Relaxed structures from a DFT study of S substituting for Al at the coincidence interface of RuAl(110) with Ti(0001)

They can include metastable forms and reference structures, such as a clean host or a free molecule. Learned potentials proposed many of the starting structures, and made any amorphous part.

A periodic cell (Al59Ru60STi72), relaxed in r2SCAN with the first 38 atoms held:
192
Lattice="8.9482 4.2182 0 -2.9827 12.6547 0 -0.1492 -0.9537 22.2344" pbc="T T T"
Ti 2.856 1.254 19.24
Ti 2.778 13.701 19.25
Ti -0.05 1.439 19.283
Ti -1.22 3.969 19.327
Ti 4.975 8.47 19.323
Ti 6.72 10.925 19.283
Ti 3.974 11.203 19.319
Ti 5.659 13.474 19.33
Ti 6.041 5.853 19.366
Ti 3.259 6.085 19.406
Ti 0.498 6.358 19.377
Ti 2.273 8.807 19.404
Ti -0.477 9.043 19.405
Ti 7.348 3.346 19.546
Ti 4.458 3.516 19.536
Ti 1.592 3.727 19.467
Ti 1.17 11.446 19.471
Ti -1.696 11.624 19.53
Ru 5.856 7.551 21.419
Ru 5.816 11.782 21.43
Ru -0.094 3.385 21.458
Ru 2.894 3.369 21.535
Ru -0.136 7.584 21.454
Ru 2.866 7.565 21.456
Ru -0.166 11.747 21.544
Ru 2.815 11.728 21.479
Ru -0.139 -0.886 21.566
Ru 5.859 3.344 21.566
Al 1.38 1.241 21.705
Al 4.337 1.221 21.696
Al -1.605 5.46 21.748
Al 4.301 13.88 21.736
Al 4.407 5.44 21.793
Al 7.379 5.45 21.752
Al 1.424 5.458 21.792
Al -1.681 9.682 21.786
Al 1.304 9.677 21.804
Al 4.324 9.673 21.759
Ru 0.036 2.188 1.522
Ru 3.005 2.177 1.504
Al 1.522 4.292 1.514
Al 4.504 4.285 1.536
Al 7.479 4.287 1.546
Ru 0.023 6.398 1.542
Ru 6.01 6.404 1.548
Al -1.485 8.502 1.503
Al 1.507 8.506 1.511
Al 4.503 8.51 1.5
Al 7.49 8.512 1.495
Ru 5.987 10.613 1.536
Al -1.48 12.725 1.543
Al 1.501 12.719 1.52
Al 4.483 12.718 1.501
Ru 2.989 14.821 1.514
Ru 5.962 14.822 1.541
Ru 3.021 6.4 1.561
Ru -0.002 10.608 1.564
Ru 3 10.612 1.554
Ru 0.017 0.057 3.636
Al 1.518 2.17 3.647
Al 4.487 2.167 3.644
Ru 0.026 4.286 3.619
Ru 3.008 4.281 3.625
Ru 5.986 4.279 3.632
Ru 0.012 8.494 3.631
Ru 3.001 8.499 3.623
Ru 5.991 8.506 3.618
Ru 0.016 12.707 3.633
Ru 2.998 12.71 3.625
Ru 5.981 12.71 3.627
Al -1.471 6.391 3.676
Al 1.514 6.392 3.672
Al 4.505 6.394 3.67
Al 7.489 6.392 3.659
Al -1.486 10.601 3.674
Al 1.509 10.601 3.675
Al 4.494 10.605 3.677
Al 4.479 14.821 3.654
Al 1.525 4.284 5.718
Al 4.501 4.281 5.734
Al 7.469 4.276 5.74
Al 4.492 8.507 5.722
Al 7.489 8.507 5.714
Al -1.481 12.709 5.736
Al 1.498 12.706 5.728
Al 4.488 12.711 5.735
Ru 0.023 2.169 5.753
Ru 3.002 2.167 5.755
Ru 0.031 6.405 5.785
Ru 3.011 6.395 5.772
Ru 5.99 6.395 5.761
Al -1.472 8.493 5.768
Al 1.503 8.496 5.75
Ru 0.02 10.583 5.773
Ru 2.996 10.602 5.786
Ru 5.983 10.628 5.791
Ru 2.993 14.819 5.754
Ru 5.966 14.806 5.763
Al 1.518 2.148 7.843
Al 4.49 2.161 7.848
Ru 0.056 4.26 7.832
Ru 5.989 8.49 7.822
Al -1.484 10.671 7.791
Ru 2.991 12.699 7.843
Ru -0.005 0.054 7.873
Ru 3.023 4.278 7.859
Ru 5.982 4.276 7.877
Al -1.451 6.319 7.861
Al 1.54 6.387 7.882
Al 4.5 6.385 7.882
Al 7.479 6.38 7.853
Ru 2.989 8.497 7.87
Al 1.488 10.581 7.899
Al 4.491 10.601 7.902
Ru 0.01 12.698 7.865
Al 4.467 14.812 7.85
Ru -0.044 8.474 8.019
Ru 6.027 12.704 7.989
Al 7.517 8.435 9.804
Al 4.564 8.499 9.839
S -1.559 8.776 9.796
Al 1.601 4.21 9.867
Al 4.507 4.275 9.915
Al 7.451 4.288 9.925
Al 1.591 8.466 9.949
Al -1.513 12.695 9.888
Al 1.449 12.697 9.861
Al 4.356 12.692 9.889
Ru 2.999 2.137 10.063
Ru 0.041 2.163 10.063
Ru 6.019 6.413 10.101
Ru 2.962 14.808 10.077
Ru 5.924 14.79 10.071
Ru 0.121 6.209 10.169
Ru 3.057 6.411 10.189
Ru -0.033 10.523 10.171
Ru 2.968 10.601 10.196
Ru 6.024 10.587 10.165
Ti -0.857 7.555 11.757
Ti 4.393 2.045 12.107
Ti 1.507 2.204 12.091
Ti 7.576 6.572 12.107
Ti 4.295 14.505 12.113
Ti 0.212 4.746 12.232
Ti 4.713 6.776 12.209
Ti 6.402 9.158 12.187
Ti -1.856 10.049 12.213
Ti 3.072 4.546 12.341
Ti 3.657 9.429 12.251
Ti 5.321 11.811 12.317
Ti 2.662 12.175 12.257
Ti -0.157 12.367 12.301
Ti -0.044 -0.102 12.363
Ti 5.987 4.309 12.383
Ti 1.915 7.08 12.358
Ti 0.996 9.841 12.37
Ti 2.879 1.319 14.522
Ti 0.062 1.533 14.537
Ti -0.608 8.937 14.482
Ti 6.748 10.849 14.498
Ti 5.554 13.498 14.517
Ti 2.761 13.749 14.51
Ti 7.381 3.387 14.633
Ti 4.511 3.63 14.644
Ti 1.683 3.857 14.605
Ti -1.137 4.019 14.594
Ti 6.187 5.958 14.573
Ti 3.357 6.168 14.634
Ti 0.501 6.409 14.59
Ti 5.027 8.51 14.579
Ti 3.866 11.082 14.584
Ti 1.097 11.418 14.65
Ti -1.679 11.572 14.614
Ti 2.239 8.731 14.669
Ti 4.341 1.967 16.974
Ti 1.47 2.207 16.986
Ti 7.588 6.618 16.998
Ti 4.803 6.88 17.013
Ti -0.781 7.399 16.963
Ti 6.48 9.274 17.002
Ti 3.679 9.509 17.02
Ti 0.877 9.749 17.041
Ti -1.901 9.955 17.02
Ti 5.346 11.85 16.974
Ti 2.524 12.063 17.019
Ti 4.216 14.4 17.004
Ti -0.125 -0.186 17.089
Ti 5.978 4.261 17.115
Ti 3.156 4.499 17.123
Ti 0.343 4.787 17.064
Ti 1.997 7.127 17.075
Ti -0.298 12.274 17.074

A periodic cell (Al59Ru60STi72), relaxed in r2SCAN with the first 38 atoms held:
192
Lattice="8.9482 4.2182 0 -2.9827 12.6547 0 -0.1492 -0.9537 22.2344" pbc="T T T"
Ti 2.856 1.254 19.24
Ti 2.778 13.701 19.25
Ti -0.05 1.439 19.283
Ti -1.22 3.969 19.327
Ti 4.975 8.47 19.323
Ti 6.72 10.925 19.283
Ti 3.974 11.203 19.319
Ti 5.659 13.474 19.33
Ti 6.041 5.853 19.366
Ti 3.259 6.085 19.406
Ti 0.498 6.358 19.377
Ti 2.273 8.807 19.404
Ti -0.477 9.043 19.405
Ti 7.348 3.346 19.546
Ti 4.458 3.516 19.536
Ti 1.592 3.727 19.467
Ti 1.17 11.446 19.471
Ti -1.696 11.624 19.53
Ru 5.856 7.551 21.419
Ru 5.816 11.782 21.43
Ru -0.094 3.385 21.458
Ru 2.894 3.369 21.535
Ru -0.136 7.584 21.454
Ru 2.866 7.565 21.456
Ru -0.166 11.747 21.544
Ru 2.815 11.728 21.479
Ru -0.139 -0.886 21.566
Ru 5.859 3.344 21.566
Al 1.38 1.241 21.705
Al 4.337 1.221 21.696
Al -1.605 5.46 21.748
Al 4.301 13.88 21.736
Al 4.407 5.44 21.793
Al 7.379 5.45 21.752
Al 1.424 5.458 21.792
Al -1.681 9.682 21.786
Al 1.304 9.677 21.804
Al 4.324 9.673 21.759
Ru 0.037 2.202 1.522
Ru 3.005 2.191 1.506
Al 1.524 4.303 1.516
Al 4.504 4.296 1.537
Al 7.479 4.298 1.543
Ru 0.026 6.411 1.54
Ru 6.011 6.418 1.547
Al -1.481 8.514 1.502
Al 1.511 8.518 1.508
Al 4.503 8.521 1.5
Al 7.493 8.524 1.494
Ru 5.988 10.626 1.534
Al -1.478 12.737 1.54
Al 1.505 12.731 1.518
Al 4.483 12.729 1.498
Ru 2.99 14.834 1.515
Ru 5.963 14.835 1.541
Ru 3.023 6.412 1.56
Ru 0.001 10.622 1.565
Ru 3 10.624 1.555
Ru 0.017 0.083 3.63
Al 1.519 2.196 3.647
Al 4.492 2.192 3.645
Ru 0.028 4.31 3.622
Ru 3.01 4.306 3.631
Ru 5.989 4.301 3.631
Ru 0.02 8.52 3.628
Ru 3.004 8.523 3.626
Ru 5.995 8.527 3.615
Ru 0.018 12.734 3.628
Ru 3.002 12.732 3.625
Ru 5.984 12.734 3.62
Al -1.47 6.414 3.663
Al 1.516 6.417 3.669
Al 4.512 6.416 3.666
Al 7.493 6.416 3.658
Al -1.485 10.626 3.674
Al 1.509 10.625 3.683
Al 4.498 10.627 3.675
Al 4.484 14.843 3.657
Al 1.522 4.313 5.728
Al 4.506 4.311 5.738
Al 7.473 4.305 5.736
Al -1.467 8.527 5.747
Al 4.504 8.529 5.73
Al 7.492 8.533 5.723
Al -1.483 12.739 5.723
Al 1.504 12.734 5.718
Al 4.499 12.733 5.724
Ru 0.025 2.202 5.758
Ru 3.006 2.202 5.751
Ru 0.02 6.436 5.767
Ru 3.022 6.433 5.763
Ru 5.997 6.423 5.76
Al 1.511 8.529 5.763
Ru 0.008 10.617 5.782
Ru 3.009 10.611 5.789
Ru 5.996 10.636 5.779
Ru 3.002 14.849 5.756
Ru 5.976 14.846 5.768
Al 1.508 2.215 7.842
Al 4.496 2.206 7.849
Al 1.523 6.35 7.788
Ru 5.995 8.537 7.842
Ru 3 12.75 7.826
Ru -0.011 12.763 7.835
Ru 0.004 0.087 7.865
Ru 0.033 4.318 7.858
Ru 3.029 4.314 7.868
Ru 5.994 4.311 7.88
Al -1.447 6.435 7.894
Al 4.519 6.427 7.861
Al 7.483 6.422 7.857
Al -1.501 10.631 7.873
Al 4.503 10.635 7.893
Al 1.497 10.699 7.853
Ru 5.998 12.74 7.869
Al 4.489 14.853 7.874
Ru 0.081 8.545 8.002
Ru 2.964 8.533 7.984
S 1.582 8.239 9.776
Al 4.423 12.732 9.837
Al 1.479 12.796 9.812
Al 1.556 4.324 9.883
Al 4.52 4.304 9.918
Al 7.469 4.311 9.922
Al -1.545 8.536 9.942
Al 4.623 8.538 9.899
Al 7.544 8.535 9.855
Al -1.55 12.8 9.874
Ru 0.029 2.232 10.066
Ru 2.986 2.212 10.058
Ru 6.022 6.44 10.094
Ru 3.058 6.457 10.089
Ru -0.068 10.786 10.131
Ru 2.975 14.836 10.097
Ru 0.082 6.487 10.155
Ru 2.971 10.634 10.165
Ru 6.011 10.614 10.186
Ru 5.939 14.817 10.179
Ti 0.954 9.51 11.723
Ti 4.4 2.01 12.086
Ti 1.521 2.174 12.087
Ti 7.567 6.553 12.104
Ti 4.673 6.779 12.16
Ti 5.431 11.909 12.232
Ti 2.655 12.107 12.194
Ti -0.164 12.296 12.224
Ti 4.295 14.472 12.178
Ti -0.027 -0.121 12.342
Ti 0.237 4.68 12.318
Ti 1.9 6.957 12.273
Ti 6.355 9.114 12.258
Ti 3.718 9.513 12.338
Ti -1.813 10.023 12.299
Ti 5.993 4.286 12.383
Ti 3.099 4.487 12.37
Ti -0.891 7.155 12.361
Ti 2.905 1.261 14.503
Ti 0.047 1.51 14.534
Ti 2.158 8.695 14.522
Ti -0.542 8.968 14.528
Ti 1.103 11.238 14.47
Ti 2.722 13.696 14.507
Ti 7.395 3.377 14.639
Ti 4.528 3.568 14.643
Ti 1.686 3.78 14.63
Ti -1.144 4.04 14.603
Ti 6.153 5.945 14.559
Ti 3.357 6.146 14.597
Ti 5.001 8.438 14.631
Ti 6.629 10.796 14.604
Ti 3.906 11.143 14.6
Ti 5.589 13.448 14.551
Ti 0.564 6.326 14.653
Ti -1.714 11.595 14.665
Ti 4.333 1.969 16.992
Ti 1.472 2.159 16.982
Ti 7.585 6.608 16.984
Ti 4.799 6.843 17.033
Ti 2.018 7.141 17.049
Ti -0.791 7.39 17.007
Ti 6.47 9.248 17.03
Ti 3.662 9.494 17.009
Ti 0.883 9.729 16.973
Ti -1.906 9.938 17.041
Ti 5.327 11.844 16.992
Ti 2.493 12.049 17.003
Ti 4.208 14.379 16.987
Ti -0.128 -0.197 17.1
Ti 5.98 4.246 17.118
Ti 3.143 4.498 17.114
Ti 0.339 4.749 17.085
Ti -0.273 12.242 17.05

A periodic cell (Al59Ru60STi72), relaxed in r2SCAN with the first 38 atoms held:
192
Lattice="8.9482 4.2182 0 -2.9827 12.6547 0 -0.1492 -0.9537 22.2344" pbc="T T T"
Ti 2.856 1.254 19.24
Ti 2.778 13.701 19.25
Ti -0.05 1.439 19.283
Ti -1.22 3.969 19.327
Ti 4.975 8.47 19.323
Ti 6.72 10.925 19.283
Ti 3.974 11.203 19.319
Ti 5.659 13.474 19.33
Ti 6.041 5.853 19.366
Ti 3.259 6.085 19.406
Ti 0.498 6.358 19.377
Ti 2.273 8.807 19.404
Ti -0.477 9.043 19.405
Ti 7.348 3.346 19.546
Ti 4.458 3.516 19.536
Ti 1.592 3.727 19.467
Ti 1.17 11.446 19.471
Ti -1.696 11.624 19.53
Ru 5.856 7.551 21.419
Ru 5.816 11.782 21.43
Ru -0.094 3.385 21.458
Ru 2.894 3.369 21.535
Ru -0.136 7.584 21.454
Ru 2.866 7.565 21.456
Ru -0.166 11.747 21.544
Ru 2.815 11.728 21.479
Ru -0.139 -0.886 21.566
Ru 5.859 3.344 21.566
Al 1.38 1.241 21.705
Al 4.337 1.221 21.696
Al -1.605 5.46 21.748
Al 4.301 13.88 21.736
Al 4.407 5.44 21.793
Al 7.379 5.45 21.752
Al 1.424 5.458 21.792
Al -1.681 9.682 21.786
Al 1.304 9.677 21.804
Al 4.324 9.673 21.759
Ru 0.035 2.198 1.516
Ru 3.006 2.187 1.499
Al 1.521 4.301 1.506
Al 4.506 4.295 1.537
Al 7.485 4.294 1.54
Ru 0.026 6.409 1.542
Ru 6.012 6.412 1.546
Al -1.482 8.509 1.501
Al 1.514 8.514 1.509
Al 4.505 8.516 1.5
Al 7.494 8.521 1.495
Ru 5.99 10.618 1.535
Al -1.483 12.732 1.535
Al 1.505 12.726 1.517
Al 4.487 12.724 1.488
Ru 2.99 14.83 1.509
Ru 5.966 14.829 1.535
Ru 3.024 6.408 1.561
Ru 0.001 10.618 1.562
Ru 3.002 10.619 1.553
Ru 0.021 0.075 3.635
Al 1.511 2.186 3.626
Al 4.493 2.185 3.63
Ru 0.032 4.302 3.618
Ru 2.998 4.289 3.62
Ru 6.001 4.288 3.624
Ru 0.019 8.513 3.62
Ru 3.009 8.515 3.626
Ru 5.998 8.515 3.617
Ru 0.009 12.735 3.62
Ru 3.015 12.734 3.613
Ru 5.982 12.722 3.617
Al 4.499 14.837 3.636
Al -1.464 6.404 3.671
Al 1.519 6.409 3.672
Al 4.508 6.407 3.67
Al 7.492 6.407 3.657
Al -1.479 10.618 3.669
Al 1.51 10.619 3.674
Al 4.498 10.617 3.673
Al 1.504 12.663 5.642
Ru 0.034 2.185 5.741
Al 1.532 4.294 5.737
Al 4.504 4.369 5.658
Al -1.472 8.513 5.725
Al 1.515 8.525 5.724
Al 4.505 8.512 5.717
Al 7.504 8.52 5.717
Al -1.473 12.732 5.743
Al 4.488 12.738 5.733
Ru 3.038 2.191 5.777
Al 7.476 4.293 5.751
Ru 0.037 6.411 5.779
Ru 3.005 6.403 5.787
Ru 6.003 6.403 5.775
Ru 0.012 10.625 5.789
Ru 3.012 10.634 5.793
Ru 5.991 10.627 5.779
Ru 2.979 14.849 5.77
Ru 5.982 14.84 5.752
S 4.5 2.202 7.548
Al 7.479 6.383 7.846
Ru 3.012 8.518 7.838
Ru 6.013 8.511 7.819
Ru 5.98 12.725 7.85
Ru 2.904 12.904 7.848
Ru 0.011 0.069 7.882
Al 1.417 2.184 7.854
Ru 3.099 4.146 7.894
Ru 5.931 4.147 7.905
Ru 0.062 4.309 7.852
Al -1.449 6.407 7.889
Al 1.547 6.39 7.897
Al 4.508 6.37 7.876
Ru 0.027 8.521 7.856
Al -1.455 10.641 7.888
Al 4.481 10.643 7.887
Al 1.511 10.658 7.898
Ru 0.061 12.866 7.863
Al 4.6 14.837 7.879
Al 4.562 8.499 9.807
Al 7.538 8.5 9.829
Al 4.426 12.727 9.817
Al 1.576 4.297 9.882
Al 7.465 4.278 9.928
Al -1.477 8.495 9.867
Al 1.539 8.51 9.862
Al -1.505 12.725 9.886
Al 1.442 12.702 9.93
Al 4.516 4.346 10.022
Ru 0.026 2.195 10.063
Ru 2.989 2.178 10.115
Ru 6.033 6.425 10.058
Ru 3.049 6.451 10.123
Ru 2.963 14.813 10.14
Ru 0.053 6.387 10.19
Ru 0.003 10.613 10.177
Ru 3.003 10.622 10.158
Ru 5.991 10.601 10.155
Ru 5.971 14.787 10.153
Ti 4.394 2.023 12.132
Ti 1.515 2.192 12.059
Ti 7.565 6.574 12.1
Ti 4.701 6.731 12.142
Ti 4.283 14.485 12.113
Ti 6.354 9.153 12.213
Ti 3.609 9.386 12.207
Ti 5.386 11.837 12.226
Ti 0.204 4.723 12.276
Ti 1.905 6.998 12.307
Ti -0.831 7.285 12.334
Ti 0.91 9.75 12.292
Ti -1.839 10.02 12.292
Ti 2.635 12.107 12.267
Ti -0.176 12.349 12.301
Ti -0.045 -0.116 12.359
Ti 6.006 4.286 12.406
Ti 3.077 4.497 12.399
Ti 2.878 1.295 14.523
Ti 0.043 1.515 14.533
Ti 5.54 13.44 14.531
Ti 2.741 13.711 14.52
Ti 7.389 3.361 14.649
Ti 1.661 3.804 14.626
Ti -1.151 4.035 14.588
Ti 6.173 5.947 14.563
Ti 3.365 6.152 14.616
Ti 0.552 6.35 14.64
Ti 4.993 8.453 14.572
Ti 2.2 8.703 14.616
Ti -0.586 8.956 14.595
Ti 6.67 10.818 14.59
Ti 3.886 11.06 14.559
Ti 1.082 11.338 14.615
Ti 4.523 3.592 14.668
Ti -1.712 11.584 14.653
Ti 4.333 1.957 16.985
Ti 1.466 2.178 16.985
Ti 7.585 6.613 16.989
Ti 4.798 6.859 17.018
Ti -0.787 7.383 17.022
Ti 6.467 9.248 17.017
Ti 3.676 9.5 16.999
Ti 0.882 9.737 17.039
Ti -1.92 9.944 17.038
Ti 5.329 11.848 16.975
Ti 2.516 12.05 17.017
Ti 4.206 14.391 16.997
Ti -0.134 -0.189 17.101
Ti 5.976 4.254 17.12
Ti 3.141 4.493 17.125
Ti 0.333 4.758 17.081
Ti 2.006 7.129 17.065
Ti -0.293 12.254 17.07

A periodic cell (Al59Ru60STi72), relaxed in r2SCAN with the first 38 atoms held:
192
Lattice="8.9482 4.2182 0 -2.9827 12.6547 0 -0.1492 -0.9537 22.2344" pbc="T T T"
Ti 2.856 1.254 19.24
Ti 2.778 13.701 19.25
Ti -0.05 1.439 19.283
Ti -1.22 3.969 19.327
Ti 4.975 8.47 19.323
Ti 6.72 10.925 19.283
Ti 3.974 11.203 19.319
Ti 5.659 13.474 19.33
Ti 6.041 5.853 19.366
Ti 3.259 6.085 19.406
Ti 0.498 6.358 19.377
Ti 2.273 8.807 19.404
Ti -0.477 9.043 19.405
Ti 7.348 3.346 19.546
Ti 4.458 3.516 19.536
Ti 1.592 3.727 19.467
Ti 1.17 11.446 19.471
Ti -1.696 11.624 19.53
Ru 5.856 7.551 21.419
Ru 5.816 11.782 21.43
Ru -0.094 3.385 21.458
Ru 2.894 3.369 21.535
Ru -0.136 7.584 21.454
Ru 2.866 7.565 21.456
Ru -0.166 11.747 21.544
Ru 2.815 11.728 21.479
Ru -0.139 -0.886 21.566
Ru 5.859 3.344 21.566
Al 1.38 1.241 21.705
Al 4.337 1.221 21.696
Al -1.605 5.46 21.748
Al 4.301 13.88 21.736
Al 4.407 5.44 21.793
Al 7.379 5.45 21.752
Al 1.424 5.458 21.792
Al -1.681 9.682 21.786
Al 1.304 9.677 21.804
Al 4.324 9.673 21.759
Ru 0.041 2.198 1.522
Ru 3.008 2.189 1.506
Al 1.528 4.302 1.516
Al 4.51 4.295 1.542
Ru 0.029 6.408 1.541
Ru 6.015 6.414 1.549
Al -1.48 8.513 1.499
Al 1.514 8.516 1.506
Al 4.51 8.52 1.495
Al 7.498 8.522 1.495
Ru 5.992 10.626 1.533
Al -1.477 12.735 1.545
Al 1.504 12.73 1.521
Al 4.484 12.729 1.499
Ru 2.993 14.834 1.517
Ru 5.965 14.835 1.543
Al 7.486 4.297 1.552
Ru 3.027 6.408 1.562
Ru 0.002 10.623 1.564
Ru 3.003 10.624 1.553
Ru 0.029 0.08 3.649
Al 4.501 2.189 3.647
Ru 0.037 4.301 3.624
Ru 3.016 4.298 3.633
Ru 5.999 4.298 3.641
Ru 0.024 8.518 3.618
Ru 3.016 8.52 3.614
Ru 6.002 8.524 3.613
Ru 0.021 12.733 3.64
Ru 3.002 12.732 3.626
Ru 5.989 12.735 3.617
Al 1.527 2.19 3.65
Al -1.458 6.41 3.667
Al 1.522 6.411 3.67
Al 4.516 6.411 3.674
Al 7.497 6.411 3.661
Al -1.478 10.626 3.679
Al 1.513 10.624 3.674
Al 4.506 10.627 3.67
Al 4.49 14.843 3.662
Al 1.537 4.308 5.734
Al 4.506 4.307 5.741
Al -1.462 8.529 5.724
Al 1.523 8.53 5.718
Al 4.514 8.529 5.714
Al 7.505 8.526 5.718
Al 1.5 12.74 5.744
Al 4.51 12.745 5.716
Ru 0.031 2.183 5.763
Ru 3.021 2.185 5.755
Al 7.496 4.305 5.767
Ru 0.039 6.419 5.776
Ru 3.018 6.42 5.771
Ru 6.006 6.416 5.767
Ru 0.032 10.64 5.781
Ru 3.013 10.638 5.773
Ru 6.006 10.638 5.774
Al -1.469 12.737 5.776
Ru 3.01 14.854 5.766
Ru 5.985 14.863 5.78
Al 1.535 2.276 7.775
Ru 3.017 8.531 7.835
Ru 6.027 8.53 7.827
Al -1.47 10.562 7.835
Ru 3.009 12.75 7.822
Al 4.49 2.191 7.851
Ru 0.056 4.32 7.857
Ru 3.046 4.321 7.89
Ru 6.002 4.308 7.875
Al -1.443 6.421 7.895
Al 1.544 6.417 7.895
Al 4.52 6.429 7.87
Al 7.511 6.405 7.853
Ru 0.037 8.516 7.856
Al 1.521 10.64 7.884
Al 4.509 10.628 7.881
Ru 5.99 12.735 7.859
Al 4.507 14.865 7.878
Ru -0.052 12.726 7.986
Ru 0.099 0.068 8.054
Al 4.566 8.523 9.813
Al 7.562 8.521 9.845
Al 1.587 12.745 9.835
Al 4.469 12.753 9.841
Al 1.576 4.312 9.9
Al 4.513 4.331 9.946
Al 7.351 4.311 9.939
Al -1.466 8.513 9.889
Al 1.546 8.534 9.858
S -1.495 12.942 9.922
Ru 2.964 2.148 10.043
Ru 0.073 2.178 10.051
Ru 3.058 6.477 10.139
Ru 6.044 6.475 10.068
Ru 2.968 14.835 10.077
Ru 0.064 6.422 10.187
Ru 3.025 10.624 10.163
Ru 6.008 10.608 10.17
Ru 0.008 10.661 10.163
Ru 5.993 14.851 10.194
Ti -0.219 12.357 12.04
Ti 4.394 2.011 12.073
Ti 7.561 6.54 12.085
Ti 4.683 6.731 12.136
Ti 4.285 14.46 12.149
Ti -0.011 -0.117 12.193
Ti 1.494 2.229 12.194
Ti 6.333 9.127 12.224
Ti 3.575 9.373 12.211
Ti 0.856 9.719 12.248
Ti 5.347 11.795 12.249
Ti 0.207 4.693 12.299
Ti 1.881 6.984 12.303
Ti -0.858 7.234 12.338
Ti 2.592 12.104 12.256
Ti 5.997 4.272 12.415
Ti 3.078 4.481 12.38
Ti -1.875 9.94 12.351
Ti 2.898 1.239 14.455
Ti 0.004 1.478 14.5
Ti 1.018 11.333 14.543
Ti 5.508 13.405 14.548
Ti 2.742 13.73 14.507
Ti 7.437 3.35 14.593
Ti 4.495 3.557 14.633
Ti 1.666 3.798 14.646
Ti -1.159 4.003 14.571
Ti 6.142 5.947 14.567
Ti 3.353 6.13 14.61
Ti 0.529 6.329 14.649
Ti 4.963 8.446 14.576
Ti 2.179 8.704 14.607
Ti -0.592 8.918 14.616
Ti 6.654 10.798 14.597
Ti 3.854 11.046 14.564
Ti -1.711 11.619 14.567
Ti 4.316 1.955 16.981
Ti 1.464 2.167 16.987
Ti 7.582 6.608 16.99
Ti 4.79 6.855 17.021
Ti -0.798 7.383 17.028
Ti 6.464 9.24 17.014
Ti 3.671 9.497 17.005
Ti 0.883 9.74 17.032
Ti -1.923 9.954 17.034
Ti 5.32 11.843 16.977
Ti 2.501 12.051 17.001
Ti -0.302 12.249 17.036
Ti 4.197 14.394 17.006
Ti -0.138 -0.196 17.075
Ti 5.975 4.243 17.107
Ti 3.144 4.496 17.12
Ti 0.327 4.751 17.084
Ti 2 7.128 17.058
